Relaxed structures: P2/c ScNbO4(010) on Pna21 MgSiN2(010)

1 cell of ScNbO4(010) on 1 of MgSiN2(010), with [100] along [001]; the film is strained by +4.4% and +2.3% in the plane and −2.8% along its normal. The learned potential PET-MAD placed the film on the substrate, for up to three pairs of terminations. DFT then relaxed up to 6 Å on each side of the interface, with the rest of the substrate held and the rest of the film rigid, and the same atoms of each slab alone.

The interface (12 Mg, 24 N, 8 Nb, 32 O, 8 Sc and 12 Si atoms), relaxed in r2SCAN+rVV10:
96
Lattice="4.9739 0 0 0 5.2609 0 0 0 53.76" pbc="T T F"
N 0.668 2.891 6.948
Mg 4.923 4.757 7.104
Si 2.206 3.144 7.428
N 2.91 4.677 7.37
N 2.884 2.048 8.552
Si 2.416 0.367 8.737
Mg 4.939 2.175 8.72
N 0.69 0.256 8.923
N 3.176 5.019 10.176
Mg 2.484 3.079 10.375
Si 4.907 4.893 10.355
N 0.373 3.203 10.549
N 0.381 0.576 11.769
Mg 2.485 0.441 11.983
Si 4.909 2.261 11.966
N 3.18 2.373 12.159
N 0.694 2.888 13.391
Si 2.422 3 13.584
Mg 4.971 4.82 13.567
N 2.87 4.688 13.776
N 2.87 2.057 14.996
Si 2.422 0.37 15.189
Mg 4.971 2.189 15.206
N 0.694 0.257 15.381
N 3.18 5.004 16.614
Mg 2.485 3.072 16.789
Si 4.909 4.891 16.806
N 0.383 3.204 16.999
N 0.383 0.573 18.219
Mg 2.485 0.441 18.428
Si 4.909 2.261 18.412
N 3.18 2.373 18.604
N 0.694 2.888 19.836
Si 2.422 2.999 20.031
Mg 4.966 4.817 20.004
N 2.866 4.687 20.214
N 2.865 2.057 21.452
Si 2.414 0.363 21.626
Mg 0 2.191 21.641
N 0.684 0.256 21.813
N 3.171 4.983 23.041
Si 4.895 4.906 23.247
Mg 2.494 3.053 23.28
N 0.395 3.231 23.445
N 0.4 0.594 24.613
Mg 2.437 0.441 24.825
Si 4.881 2.244 24.756
N 3.198 2.298 25.128
O 0.685 2.503 26.223
O 3.337 4.658 26.206
Nb 2.44 3.159 26.923
Sc 4.718 0.659 26.978
O 1.104 4.587 27.562
O 3.153 1.65 27.868
O 3.146 3.987 28.735
O 0.652 1.524 28.795
Nb 1.782 0.068 29.336
Sc 4.225 2.589 29.889
O 0.542 4.364 30.331
O 3.134 0.876 30.409
O 0.504 1.788 31.582
O 3.139 3.434 31.586
Sc 4.305 5.241 31.944
Nb 1.818 2.61 32.675
O 2.882 0.98 33.097
O 0.76 4.244 33.099
O 0.757 1.612 34.297
O 2.88 3.609 34.301
Nb 1.817 5.241 34.722
Sc 4.303 2.609 35.454
O 3.137 0.804 35.812
O 0.503 4.418 35.814
O 0.504 1.788 37.095
O 3.139 3.434 37.1
Sc 4.305 5.241 37.457
Nb 1.818 2.61 38.188
O 2.882 0.98 38.611
O 0.76 4.244 38.612
O 0.757 1.612 39.81
O 2.88 3.609 39.814
Nb 1.817 5.241 40.235
Sc 4.303 2.609 40.967
O 3.137 0.804 41.325
O 0.503 4.418 41.327
O 0.507 1.773 42.583
O 3.135 3.448 42.588
Sc 4.306 5.243 42.981
Nb 1.82 2.609 43.654
O 2.901 1.03 44.124
O 0.739 4.197 44.12
O 0.697 1.559 45.296
O 2.922 3.651 45.303
Nb 1.803 5.232 45.827
Sc 4.289 2.593 46.232
O 2.988 0.997 46.832
O 0.62 4.211 46.829

The strained slab of P2/c ScNbO4(010) alone (8 Nb, 32 O and 8 Sc atoms), relaxed in r2SCAN+rVV10:
48
Lattice="4.9739 0 0 0 5.2609 0 0 0 34.56" pbc="T T F"
O 1.137 2.125 6.874
O 3.51 4.245 6.953
Sc 4.875 0.747 7.669
Nb 2.369 3.17 7.854
O 1.056 4.564 8.426
O 3.344 1.63 8.543
O 0.773 1.583 9.586
O 3.017 3.885 9.716
Nb 1.764 0.059 10.21
Sc 4.256 2.57 10.716
O 3.145 0.883 11.223
O 0.496 4.385 11.19
O 0.499 1.777 12.431
O 3.133 3.423 12.436
Sc 4.3 5.23 12.794
Nb 1.812 2.599 13.524
O 2.876 0.969 13.947
O 0.755 4.233 13.948
O 0.752 1.601 15.146
O 2.875 3.598 15.15
Nb 1.812 5.23 15.572
Sc 4.298 2.598 16.303
O 3.132 0.793 16.661
O 0.498 4.407 16.663
O 0.499 1.777 17.945
O 3.133 3.423 17.949
Sc 4.3 5.23 18.307
Nb 1.812 2.599 19.038
O 2.876 0.969 19.46
O 0.755 4.233 19.461
O 0.752 1.601 20.659
O 2.875 3.598 20.664
Nb 1.812 5.23 21.085
Sc 4.298 2.598 21.817
O 3.132 0.793 22.175
O 0.498 4.407 22.177
O 0.501 1.762 23.432
O 3.13 3.437 23.437
Sc 4.301 5.232 23.831
Nb 1.814 2.598 24.503
O 2.896 1.019 24.973
O 0.734 4.186 24.969
O 0.692 1.548 26.146
O 2.916 3.64 26.153
Nb 1.797 5.221 26.676
Sc 4.284 2.582 27.081
O 2.983 0.986 27.682
O 0.614 4.2 27.678

The interface (12 Mg, 24 N, 8 Nb, 32 O, 8 Sc and 12 Si atoms), relaxed in r2SCAN+rVV10:
96
Lattice="4.9739 0 0 0 5.2609 0 0 0 53.76" pbc="T T F"
N 2.893 2.103 6.865
Mg 4.916 2.171 7.022
N 0.722 0.272 7.261
Si 2.347 0.647 7.358
N 3.202 4.99 8.489
Mg 2.475 3.116 8.599
Si 4.932 4.886 8.661
N 0.377 3.203 8.843
N 0.383 0.575 10.081
Mg 2.491 0.452 10.324
Si 4.906 2.266 10.259
N 3.179 2.385 10.453
N 0.697 2.888 11.686
Si 2.422 3 11.881
Mg 4.971 4.82 11.864
N 2.87 4.688 12.074
N 2.87 2.057 13.294
Si 2.422 0.37 13.487
Mg 4.971 2.189 13.504
N 0.694 0.257 13.679
N 3.18 5.004 14.912
Mg 2.485 3.072 15.087
Si 4.909 4.891 15.104
N 0.383 3.204 15.297
N 0.383 0.573 16.517
Mg 2.485 0.441 16.726
Si 4.909 2.261 16.709
N 3.18 2.373 16.902
N 0.694 2.888 18.134
Si 2.422 3 18.327
Mg 4.971 4.82 18.31
N 2.87 4.688 18.519
N 2.87 2.057 19.739
Si 2.422 0.371 19.931
Mg 4.973 2.189 19.949
N 0.693 0.255 20.111
N 3.178 5.014 21.364
Mg 2.488 3.078 21.534
Si 4.909 4.893 21.53
N 0.378 3.209 21.748
N 0.401 0.585 22.919
Mg 2.498 0.483 23.203
Si 4.92 2.257 23.169
N 3.194 2.384 23.368
N 0.702 2.842 24.593
Mg 0.044 4.803 24.621
Si 2.383 3.109 24.697
N 2.866 4.74 24.975
O 2.723 2.634 26.256
O 4.954 0.218 26.403
Nb 3.425 4.483 26.994
Sc 1.031 1.754 27.071
O 4.842 3.257 27.744
O 2.52 0.59 27.902
O 2.661 3.585 28.775
O 0.177 0.978 28.936
Nb 4.094 2.439 29.495
Sc 1.635 5.099 29.927
O 2.741 1.532 30.482
O 0.373 3.389 30.478
O 0.424 0.639 31.665
O 2.764 4.254 31.66
Sc 1.591 2.447 32.023
Nb 4.077 5.076 32.754
O 3.02 1.45 33.177
O 0.168 3.446 33.176
O 0.166 0.815 34.379
O 3.017 4.078 34.375
Nb 4.077 2.446 34.801
Sc 1.589 5.075 35.532
O 2.763 1.623 35.892
O 0.423 3.27 35.891
O 0.424 0.639 37.178
O 2.764 4.254 37.174
Sc 1.591 2.447 37.536
Nb 4.077 5.076 38.267
O 3.02 1.45 38.691
O 0.168 3.446 38.689
O 0.166 0.815 39.893
O 3.017 4.078 39.889
Nb 4.077 2.446 40.314
Sc 1.589 5.075 41.046
O 2.763 1.623 41.406
O 0.423 3.27 41.404
O 0.421 0.653 42.666
O 2.766 4.239 42.661
Sc 1.592 2.448 43.06
Nb 4.079 5.075 43.732
O 2.999 1.402 44.198
O 0.187 3.496 44.203
O 0.208 0.857 45.382
O 2.957 4.025 45.375
Nb 4.062 2.438 45.905
Sc 1.575 5.059 46.311
O 2.879 1.417 46.907
O 0.274 3.463 46.911
